Relaxed surfaces of PtLiMg2 (Fm-3m)

Miller indices refer to the conventional cell with roughly a = 6.4 Å. A slab's termination, or an adsorbate's site, needn't be the most stable one. Unless it was free, the lattice is the bulk crystal's, which may come from another functional.

A (111) slab (4 Li, 8 Mg and 4 Pt atoms), relaxed in RPBE:
16
Lattice="4.5942 0 0 0 7.9574 0 0 0 21.8224" pbc="T T F"
Li 0 2.734 7.276
Mg 0 5.467 8.114
Mg 2.297 1.158 8.165
Pt 2.297 3.886 8.969
Pt 0 0.049 9.21
Mg 2.297 6.554 9.845
Mg 0 2.7 10.051
Li 2.297 1.213 10.901
Li 0 5.418 10.922
Mg 2.297 3.932 11.771
Mg 0 0.077 11.977
Pt 2.297 6.582 12.612
Pt 0 2.745 12.854
Mg 2.297 1.164 13.708
Mg 0 5.473 13.658
Li 2.297 3.898 14.546

A (111) slab with H added as an adsorbate (1 H, 8 Li, 16 Mg and 8 Pt atoms), relaxed in RPBE with the first 18 atoms held:
33
Lattice="4.5942 7.9574 0 -4.5942 7.9574 0 0 0 21.8224" pbc="T T F"
Li 0 2.734 6.026
Li 0 10.691 6.026
Mg 0 5.467 6.864
Mg -2.297 9.116 6.915
Mg 2.297 9.116 6.915
Mg 0 13.425 6.864
Pt -2.297 11.844 7.719
Pt 2.297 11.844 7.719
Pt 0 0.049 7.96
Pt 0 8.006 7.96
Mg -2.297 6.554 8.595
Mg 2.297 6.554 8.595
Mg 0 2.7 8.801
Mg 0 10.657 8.801
Li 0 5.418 9.672
Li -2.297 9.171 9.651
Li 2.297 9.171 9.651
Li 0 13.375 9.672
Mg -2.295 11.886 10.509
Mg 2.295 11.886 10.509
Mg 0 8.012 10.698
Mg 0 0.082 10.759
Pt -2.305 6.563 11.356
Pt 2.305 6.563 11.356
Pt 0 10.664 11.585
Pt 0 2.772 11.749
Mg 0 5.583 12.416
Mg -2.232 9.081 12.45
Mg 2.232 9.081 12.45
Mg 0 13.377 12.403
H 0 3.508 13.306
Li -2.167 3.882 13.274
Li 2.167 3.882 13.274

A (111) slab with H added as an adsorbate (1 H, 8 Li, 16 Mg and 8 Pt atoms), relaxed in RPBE with the first 18 atoms held:
33
Lattice="4.5942 7.9574 0 -4.5942 7.9574 0 0 0 21.8224" pbc="T T F"
Li 0 2.734 6.026
Li 0 10.691 6.026
Mg 0 5.467 6.864
Mg -2.297 9.116 6.915
Mg 2.297 9.116 6.915
Mg 0 13.425 6.864
Pt -2.297 11.844 7.719
Pt 2.297 11.844 7.719
Pt 0 0.049 7.96
Pt 0 8.006 7.96
Mg -2.297 6.554 8.595
Mg 2.297 6.554 8.595
Mg 0 2.7 8.801
Mg 0 10.657 8.801
Li 0 5.418 9.672
Li -2.297 9.171 9.651
Li 2.297 9.171 9.651
Li 0 13.375 9.672
Mg 0 8.047 10.613
Mg -2.313 11.9 10.591
Mg 2.313 11.9 10.591
Mg 0 15.913 10.758
Pt -2.286 6.603 11.357
Pt 2.286 6.603 11.357
Pt 0 2.581 11.497
Pt 0 10.64 11.501
Mg -2.243 9.172 12.441
Mg 2.243 9.172 12.441
Mg 0 13.268 12.425
Mg 0 6.281 12.816
Li -1.442 4.004 13.383
Li 1.442 4.004 13.383
H 0 4.913 14.146

A (111) slab (8 Li, 16 Mg and 8 Pt atoms), relaxed in RPBE with the first 18 atoms held:
32
Lattice="4.5942 7.9574 0 -4.5942 7.9574 0 0 0 21.8224" pbc="T T F"
Li 0 2.734 6.026
Li 0 10.691 6.026
Mg 0 5.467 6.864
Mg -2.297 9.116 6.915
Mg 2.297 9.116 6.915
Mg 0 13.425 6.864
Pt -2.297 11.844 7.719
Pt 2.297 11.844 7.719
Pt 0 0.049 7.96
Pt 0 8.006 7.96
Mg -2.297 6.554 8.595
Mg 2.297 6.554 8.595
Mg 0 2.7 8.801
Mg 0 10.657 8.801
Li 0 5.418 9.672
Li -2.297 9.171 9.651
Li 2.297 9.171 9.651
Li 0 13.375 9.672
Mg -2.297 11.89 10.516
Mg 2.297 11.89 10.516
Mg 0 0.074 10.728
Mg 0 8.032 10.725
Pt -2.298 6.58 11.362
Pt 2.298 6.58 11.362
Pt 0 2.749 11.607
Pt 0 10.704 11.603
Mg 0 5.483 12.405
Mg -2.296 9.121 12.449
Mg 2.296 9.121 12.449
Mg 0 13.431 12.407
Li -2.308 11.858 13.291
Li 2.308 11.858 13.291

A (111) slab with CO added as an adsorbate (1 C, 8 Li, 16 Mg, 1 O and 8 Pt atoms), relaxed in RPBE with the first 18 atoms held:
34
Lattice="4.5942 7.9574 0 -4.5942 7.9574 0 0 0 21.8224" pbc="T T F"
Li 0 2.734 6.026
Li 0 10.691 6.026
Mg 0 5.467 6.864
Mg -2.297 9.116 6.915
Mg 2.297 9.116 6.915
Mg 0 13.425 6.864
Pt -2.297 11.844 7.719
Pt 2.297 11.844 7.719
Pt 0 0.049 7.96
Pt 0 8.006 7.96
Mg -2.297 6.554 8.595
Mg 2.297 6.554 8.595
Mg 0 2.7 8.801
Mg 0 10.657 8.801
Li 0 5.418 9.672
Li -2.297 9.171 9.651
Li 2.297 9.171 9.651
Li 0 13.375 9.672
Mg -2.313 11.891 10.512
Mg 2.313 11.891 10.512
Mg 0 8.026 10.663
Mg 0 0.1 10.757
Pt -2.298 6.584 11.35
Pt 2.298 6.584 11.35
Pt 0 10.706 11.608
Pt 0 2.75 11.922
Mg 0 5.609 12.415
Mg 0 13.449 12.381
Mg -2.12 9.063 12.456
Mg 2.12 9.063 12.456
Li -2.224 11.873 13.26
Li 2.224 11.873 13.26
C 0 2.574 13.814
O 0 2.464 14.994

A (111) slab with CO added as an adsorbate (1 C, 8 Li, 16 Mg, 1 O and 8 Pt atoms), relaxed in RPBE with the first 18 atoms held:
34
Lattice="4.5942 7.9574 0 -4.5942 7.9574 0 0 0 21.8224" pbc="T T F"
Li 0 2.734 6.026
Li 0 10.691 6.026
Mg 0 5.467 6.864
Mg -2.297 9.116 6.915
Mg 2.297 9.116 6.915
Mg 0 13.425 6.864
Pt -2.297 11.844 7.719
Pt 2.297 11.844 7.719
Pt 0 0.049 7.96
Pt 0 8.006 7.96
Mg -2.297 6.554 8.595
Mg 2.297 6.554 8.595
Mg 0 2.7 8.801
Mg 0 10.657 8.801
Li 0 5.418 9.672
Li -2.297 9.171 9.651
Li 2.297 9.171 9.651
Li 0 13.375 9.672
Mg 2.279 11.925 10.486
Mg -2.271 11.888 10.625
Mg 0.026 0.055 10.736
Mg -0.027 8.016 10.745
Pt 2.312 6.631 11.283
Pt -2.26 6.545 11.405
Pt 0.054 10.673 11.63
Pt -0.071 2.682 11.655
Mg -0.035 13.441 12.388
Mg 0.154 5.495 12.498
Mg -2.302 9.11 12.466
Mg 2.218 9.103 12.459
Li 2.285 11.935 13.242
C 0.74 3.256 13.355
Li -1.053 11.158 13.995
O -2.938 10.735 14.077

A (111) slab (8 Li, 16 Mg and 8 Pt atoms), relaxed in RPBE with the first 18 atoms held:
32
Lattice="4.5942 7.9574 0 -4.5942 7.9574 0 0 0 21.8224" pbc="T T F"
Li 0 2.734 6.026
Li 0 10.691 6.026
Mg 0 5.467 6.864
Mg -2.297 9.116 6.915
Mg 2.297 9.116 6.915
Mg 0 13.425 6.864
Pt -2.297 11.844 7.719
Pt 2.297 11.844 7.719
Pt 0 0.049 7.96
Pt 0 8.006 7.96
Mg -2.297 6.554 8.595
Mg 2.297 6.554 8.595
Mg 0 2.7 8.801
Mg 0 10.657 8.801
Li 0 5.418 9.672
Li -2.297 9.171 9.651
Li 2.297 9.171 9.651
Li 0 13.375 9.672
Mg 2.282 11.919 10.467
Mg -2.284 11.893 10.62
Mg -4.566 7.997 10.744
Mg -0.036 8.018 10.778
Pt 2.302 6.641 11.286
Pt -2.297 6.549 11.419
Pt -0.069 2.723 11.503
Pt 0.053 10.667 11.606
Mg 0.172 5.376 12.4
Mg -2.386 9.297 12.438
Mg 2.325 9.164 12.466
Mg -0.146 13.351 12.456
Li -2.254 4.048 13.176
Li -0.123 10.522 14.105
